Relaxed crystal structures

Li2GeSi (I-4), relaxed in r2SCAN:
{"group": "I-4", "cell": {"a": 9.51, "c": 5.764}, "sites": [["Si", "8g", 0.1105, 0.7006, 0.4768], ["Ge", "8g", 0.8917, 0.799, 0.2747], ["Li", "8g", 0.0797, 0.6319, 0.9334], ["Li", "8g", 0.9192, 0.8627, 0.811]]}

Na2GeSi (C2/c), relaxed in r2SCAN:
{"group": "C2/c", "cell": {"a": 12.099, "b": 6.493, "c": 11.113, "beta": 118.07}, "sites": [["Na", "8f", 0.3573, 0.6676, 0.3607], ["Na", "8f", 0.6369, 0.9131, 0.4481], ["Ge", "8f", 0.4321, 0.1983, 0.3149], ["Si", "8f", 0.5954, 0.4603, 0.3561]]}

K2GeSi (C2/c), relaxed in r2SCAN:
{"group": "C2/c", "cell": {"a": 13.364, "b": 6.929, "c": 12.332, "beta": 116.62}, "sites": [["K", "8f", 0.3602, 0.6641, 0.3563], ["K", "8f", 0.6426, 0.9188, 0.4618], ["Ge", "8f", 0.4327, 0.188, 0.3015], ["Si", "8f", 0.5815, 0.4347, 0.348]]}

Cs2GeSi (C2), relaxed in r2SCAN:
{"group": "C2", "cell": {"a": 14.614, "b": 7.379, "c": 13.359, "beta": 116.29}, "sites": [["Cs", "4c", 0.3562, 0.656, 0.0981], ["Cs", "4c", 0.6399, 0.9209, 0.2157], ["Cs", "4c", 0.642, 0.3448, 0.3978], ["Cs", "4c", 0.3572, 0.0822, 0.2804], ["Si", "4c", 0.4395, 0.1905, 0.0405], ["Si", "4c", 0.5721, 0.4166, 0.0927], ["Ge", "4c", 0.5645, 0.8208, 0.4569], ["Ge", "4c", 0.423, 0.5818, 0.4018]]}

Cs2GeSi (P-42m), relaxed in r2SCAN:
{"group": "P-42m", "cell": {"a": 8.695, "c": 11.036}, "sites": [["Si", "4n", 0.0986, 0.0986, 0.0771], ["Ge", "4n", 0.3956, 0.3956, 0.4171], ["Cs", "4n", 0.2454, 0.2454, 0.7516], ["Cs", "2e", 0.5, 0, 0], ["Cs", "2f", 0.5, 0, 0.5]]}
